Relaxed structures: P42/mnm MgF2(100) on R-3 ZnSnF6(01-12)

6 cells of MgF2(100) on 3 of ZnSnF6(01-12), with [01-1] along [01-1-1]; the film is strained by +2.7% and −3.8% in the plane and +1.3% along its normal. The learned potential PET-MAD placed the film on the substrate, for up to three pairs of terminations. DFT then relaxed up to 6 Å on each side of the interface, with the rest of the substrate held and the rest of the film rigid, and the same atoms of each slab alone.

The interface (186 F, 48 Mg, 15 Sn and 15 Zn atoms), relaxed in r2SCAN+rVV10:
264
Lattice="0 5.4848 0 -15.0001 0 0 0 0 50.4" pbc="T T F"
F -11.791 4.758 6.643
F -6.791 4.758 6.643
F -1.791 4.758 6.643
F -13.511 2.898 7.895
F -8.511 2.898 7.895
F -3.511 2.898 7.895
F -14.153 0.159 7.951
F -9.153 0.159 7.951
F -4.153 0.159 7.951
Sn -12.523 4.571 8.386
Sn -7.523 4.571 8.386
Sn -2.523 4.571 8.386
Zn -14.989 1.805 8.587
Zn -9.989 1.805 8.587
Zn -4.989 1.805 8.587
F -11.631 0.788 8.981
F -6.631 0.788 8.981
F -1.631 0.788 8.981
F -10.963 3.456 8.968
F -5.963 3.456 8.968
F -0.963 3.456 8.968
F -13.174 4.374 10.26
F -8.174 4.374 10.26
F -3.174 4.374 10.26
F -14.212 1.616 10.402
F -9.212 1.616 10.402
F -4.212 1.616 10.402
F -11.593 2.421 11.641
F -6.593 2.421 11.641
F -1.593 2.421 11.641
F -10.874 5.192 11.636
F -5.874 5.192 11.636
F -0.874 5.192 11.636
Sn -10 1.39 12.192
Sn -5 1.39 12.192
Sn 0 1.39 12.192
Zn -12.5 4.132 12.192
Zn -7.5 4.132 12.192
Zn -2.5 4.132 12.192
F -13.391 0.372 12.733
F -8.391 0.372 12.733
F -3.391 0.372 12.733
F -14.13 3.082 12.739
F -9.13 3.082 12.739
F -4.13 3.082 12.739
F -10.739 1.165 14.014
F -5.739 1.165 14.014
F -0.739 1.165 14.014
F -11.761 3.894 14.051
F -6.761 3.894 14.051
F -1.761 3.894 14.051
F -13.37 1.977 15.326
F -8.37 1.977 15.326
F -3.37 1.977 15.326
F -14.109 4.687 15.332
F -9.109 4.687 15.332
F -4.109 4.687 15.332
Zn -10 0.927 15.873
Zn -5 0.927 15.873
Zn 0 0.927 15.873
Sn -12.5 3.669 15.873
Sn -7.5 3.669 15.873
Sn -2.5 3.669 15.873
F -10.891 2.651 16.415
F -5.891 2.651 16.415
F -0.891 2.651 16.415
F -11.63 5.361 16.421
F -6.63 5.361 16.421
F -1.63 5.361 16.421
F -14.261 0.689 17.733
F -9.261 0.689 17.733
F -4.261 0.689 17.733
F -13.239 3.444 17.696
F -8.239 3.444 17.696
F -3.239 3.444 17.696
F -11.609 1.481 19.014
F -6.609 1.481 19.014
F -1.609 1.481 19.014
F -10.87 4.256 19.008
F -5.87 4.256 19.008
F -0.87 4.256 19.008
Sn -5.005 0.462 19.538
Zn -12.496 3.2 19.518
Zn -2.502 3.204 19.55
Sn -14.998 0.456 19.558
Sn -9.997 0.468 19.564
Zn -7.495 3.209 19.597
F -4.13 2.143 20.109
F -14.146 2.157 20.079
F -9.117 2.164 20.072
F -13.386 4.918 20.079
F -8.376 4.942 20.068
F -3.402 4.922 20.079
F -11.72 2.862 21.33
F -5.721 0.188 21.352
F -0.71 0.175 21.384
F -10.655 0.314 21.41
F -1.809 3.052 21.442
F -6.861 3.028 21.534
F -13.353 1.064 22.506
F -3.282 0.946 22.591
F -14.229 3.678 22.571
F -4.032 3.737 22.782
F -9.001 4.081 22.809
F -8.623 1.35 22.899
Sn -12.577 2.743 23.093
Zn -4.897 5.477 23.159
Sn -2.461 2.642 23.256
F -11.796 4.514 23.326
Zn -14.909 5.415 23.251
Zn -10.104 0.086 23.426
Sn -7.507 2.889 23.419
F -0.757 1.715 23.466
F -6 1.59 23.605
F -6.428 4.495 23.86
F -11.05 1.79 24
F -1.513 4.186 24.147
F -3.432 2.084 24.875
F -13.885 5.446 24.869
F -13.183 2.733 25.031
F -8.497 3.18 25.112
F -8.361 0.547 25.402
F -10.783 4.525 25.486
F -3.772 4.648 25.516
F -6.131 2.708 25.726
F -1.176 0.985 25.788
Mg -1.987 4.847 26.347
Mg -14.37 0.915 26.436
Mg -11.719 3.009 26.366
Mg -4.349 2.961 26.408
Mg -9.122 4.579 26.448
Mg -6.834 1.096 26.502
F -12.489 1.3 27.126
F -2.508 3.109 27.22
F -0.108 4.739 27.243
F -5.002 1.166 27.267
F -10.019 2.988 27.322
F -7.41 4.868 27.361
F -12.555 4.037 27.768
F -9.966 0.273 27.866
F -14.942 2.101 27.895
F -2.54 0.301 27.954
F -7.537 2.119 27.967
F -4.978 3.928 27.987
Mg -11.786 0.168 28.683
Mg -1.792 1.988 28.702
Mg -14.316 3.797 28.749
Mg -4.299 0.153 28.791
Mg -9.304 1.945 28.8
Mg -6.764 3.781 28.816
F -11.095 1.793 29.621
F -3.571 1.837 29.632
F -1.073 3.615 29.645
F -13.565 5.484 29.583
F -8.574 3.628 29.656
F -6.072 5.463 29.669
F -1.061 0.894 30.206
F -13.557 2.734 30.215
F -11.076 4.541 30.179
F -8.582 0.888 30.251
F -6.076 2.712 30.261
F -3.578 4.569 30.262
Mg -14.292 1.061 31.107
Mg -6.792 1.061 31.107
Mg -11.792 2.89 31.107
Mg -4.292 2.89 31.107
Mg -9.292 4.718 31.107
Mg -1.792 4.718 31.107
F -12.528 1.251 32
F -5.028 1.251 32
F -10.028 3.079 32
F -2.528 3.079 32
F -7.528 4.907 32
F -0.028 4.907 32
F -10.029 0.334 32.538
F -2.529 0.334 32.538
F -7.529 2.163 32.538
F -0.029 2.163 32.538
F -12.529 3.991 32.538
F -5.029 3.991 32.538
Mg -11.793 0.147 33.429
Mg -4.293 0.147 33.429
Mg -9.294 1.975 33.429
Mg -1.793 1.975 33.429
Mg -14.293 3.803 33.429
Mg -6.793 3.803 33.429
F -11.057 1.786 34.322
F -3.558 1.786 34.322
F -8.558 3.614 34.322
F -1.057 3.614 34.322
F -13.558 5.442 34.322
F -6.058 5.442 34.322
F -8.557 0.874 34.859
F -1.057 0.874 34.859
F -13.557 2.702 34.859
F -6.057 2.702 34.859
F -11.057 4.53 34.859
F -3.557 4.53 34.859
Mg -14.292 1.061 35.752
Mg -6.792 1.061 35.752
Mg -11.792 2.89 35.752
Mg -4.292 2.89 35.752
Mg -9.292 4.718 35.752
Mg -1.792 4.718 35.752
F -12.528 1.251 36.644
F -5.028 1.251 36.644
F -10.028 3.079 36.644
F -2.528 3.079 36.644
F -7.528 4.907 36.644
F -0.028 4.907 36.644
F -10.029 0.334 37.182
F -2.529 0.334 37.182
F -7.529 2.163 37.182
F -0.029 2.163 37.182
F -12.529 3.991 37.182
F -5.029 3.991 37.182
Mg -11.793 0.147 38.073
Mg -4.293 0.147 38.073
Mg -9.294 1.975 38.073
Mg -1.793 1.975 38.073
Mg -14.293 3.803 38.073
Mg -6.793 3.803 38.073
F -11.074 1.811 38.948
F -3.574 1.811 38.948
F -8.574 3.639 38.948
F -1.074 3.639 38.948
F -13.574 5.467 38.948
F -6.074 5.467 38.948
F -8.576 0.899 39.546
F -1.076 0.899 39.546
F -13.576 2.728 39.546
F -6.076 2.728 39.546
F -11.076 4.556 39.546
F -3.576 4.556 39.546
Mg -14.291 1.06 40.413
Mg -6.791 1.06 40.413
Mg -11.791 2.889 40.413
Mg -4.29 2.889 40.413
Mg -9.29 4.717 40.413
Mg -1.79 4.717 40.413
F -12.487 1.197 41.26
F -4.987 1.197 41.26
F -9.987 3.025 41.26
F -2.487 3.025 41.26
F -14.987 4.854 41.26
F -7.487 4.854 41.26
F -9.962 0.238 41.954
F -2.462 0.238 41.954
F -14.962 2.066 41.954
F -7.462 2.066 41.954
F -12.462 3.894 41.954
F -4.962 3.894 41.954
Mg -11.828 0.196 42.782
Mg -4.328 0.196 42.782
Mg -9.328 2.025 42.782
Mg -1.828 2.025 42.782
Mg -14.328 3.853 42.782
Mg -6.828 3.853 42.782
F -10.945 1.618 43.728
F -3.445 1.618 43.728
F -8.446 3.447 43.728
F -0.945 3.447 43.728
F -13.445 5.275 43.728
F -5.945 5.275 43.728

The strained slab of P42/mnm MgF2(100) alone (96 F and 48 Mg atoms), relaxed in r2SCAN+rVV10:
144
Lattice="0 5.4848 0 -15.0001 0 0 0 0 32" pbc="T T F"
F -8.424 0.702 6.879
F -0.924 0.702 6.879
F -13.424 2.531 6.879
F -5.924 2.531 6.879
F -10.924 4.359 6.879
F -3.424 4.359 6.879
Mg -14.298 1.098 7.805
Mg -6.798 1.098 7.805
Mg -11.798 2.926 7.805
Mg -4.298 2.926 7.805
Mg -9.298 4.754 7.805
Mg -1.798 4.754 7.805
F -12.431 1.138 8.636
F -4.931 1.138 8.636
F -9.931 2.967 8.636
F -2.431 2.967 8.636
F -14.931 4.795 8.636
F -7.431 4.795 8.636
F -9.957 0.27 9.327
F -2.458 0.27 9.327
F -14.958 2.098 9.327
F -7.457 2.098 9.327
F -12.458 3.926 9.327
F -4.957 3.926 9.327
Mg -11.758 0.13 10.17
Mg -4.258 0.13 10.17
Mg -9.258 1.959 10.17
Mg -1.758 1.959 10.17
Mg -14.258 3.787 10.17
Mg -6.758 3.787 10.17
F -11.043 1.798 11.041
F -3.543 1.798 11.041
F -8.543 3.627 11.041
F -1.043 3.627 11.041
F -13.543 5.455 11.041
F -6.043 5.455 11.041
F -8.541 0.884 11.641
F -1.041 0.884 11.641
F -13.542 2.712 11.641
F -6.041 2.712 11.641
F -11.041 4.54 11.641
F -3.541 4.54 11.641
Mg -14.262 1.049 12.516
Mg -6.762 1.049 12.516
Mg -11.762 2.877 12.516
Mg -4.262 2.877 12.516
Mg -9.262 4.705 12.516
Mg -1.762 4.705 12.516
F -12.498 1.238 13.409
F -4.997 1.238 13.409
F -9.997 3.066 13.409
F -2.497 3.066 13.409
F -14.998 4.895 13.409
F -7.497 4.895 13.409
F -9.998 0.322 13.947
F -2.498 0.322 13.947
F -14.998 2.15 13.947
F -7.498 2.15 13.947
F -12.498 3.978 13.947
F -4.998 3.978 13.947
Mg -11.763 0.134 14.838
Mg -4.263 0.134 14.838
Mg -9.263 1.962 14.838
Mg -1.763 1.962 14.838
Mg -14.263 3.79 14.838
Mg -6.763 3.79 14.838
F -11.027 1.773 15.731
F -3.527 1.773 15.731
F -8.527 3.601 15.731
F -1.027 3.601 15.731
F -13.527 5.43 15.731
F -6.027 5.43 15.731
F -8.527 0.861 16.268
F -1.027 0.861 16.268
F -13.527 2.689 16.268
F -6.027 2.689 16.268
F -11.027 4.518 16.268
F -3.527 4.518 16.268
Mg -14.262 1.049 17.16
Mg -6.762 1.049 17.16
Mg -11.762 2.877 17.16
Mg -4.262 2.877 17.16
Mg -9.262 4.705 17.16
Mg -1.762 4.705 17.16
F -12.498 1.238 18.053
F -4.997 1.238 18.053
F -9.997 3.066 18.053
F -2.497 3.066 18.053
F -14.998 4.895 18.053
F -7.497 4.895 18.053
F -9.998 0.322 18.591
F -2.498 0.322 18.591
F -14.998 2.15 18.591
F -7.498 2.15 18.591
F -12.498 3.978 18.591
F -4.998 3.978 18.591
Mg -11.763 0.134 19.482
Mg -4.263 0.134 19.482
Mg -9.263 1.962 19.482
Mg -1.763 1.962 19.482
Mg -14.263 3.79 19.482
Mg -6.763 3.79 19.482
F -11.043 1.798 20.357
F -3.543 1.798 20.357
F -8.543 3.626 20.357
F -1.043 3.626 20.357
F -13.543 5.454 20.357
F -6.043 5.454 20.357
F -8.545 0.887 20.955
F -1.045 0.887 20.955
F -13.545 2.715 20.955
F -6.045 2.715 20.955
F -11.045 4.543 20.955
F -3.545 4.543 20.955
Mg -14.26 1.048 21.822
Mg -6.76 1.048 21.822
Mg -11.76 2.876 21.822
Mg -4.26 2.876 21.822
Mg -9.26 4.704 21.822
Mg -1.76 4.704 21.822
F -12.457 1.184 22.669
F -4.957 1.184 22.669
F -9.957 3.013 22.669
F -2.457 3.013 22.669
F -14.957 4.841 22.669
F -7.457 4.841 22.669
F -9.931 0.225 23.362
F -2.431 0.225 23.362
F -14.932 2.053 23.362
F -7.431 2.053 23.362
F -12.432 3.882 23.362
F -4.931 3.882 23.362
Mg -11.798 0.184 24.191
Mg -4.298 0.184 24.191
Mg -9.298 2.012 24.191
Mg -1.798 2.012 24.191
Mg -14.298 3.84 24.191
Mg -6.798 3.84 24.191
F -10.915 1.606 25.137
F -3.415 1.606 25.137
F -8.415 3.434 25.137
F -0.915 3.434 25.137
F -13.415 5.262 25.137
F -5.915 5.262 25.137
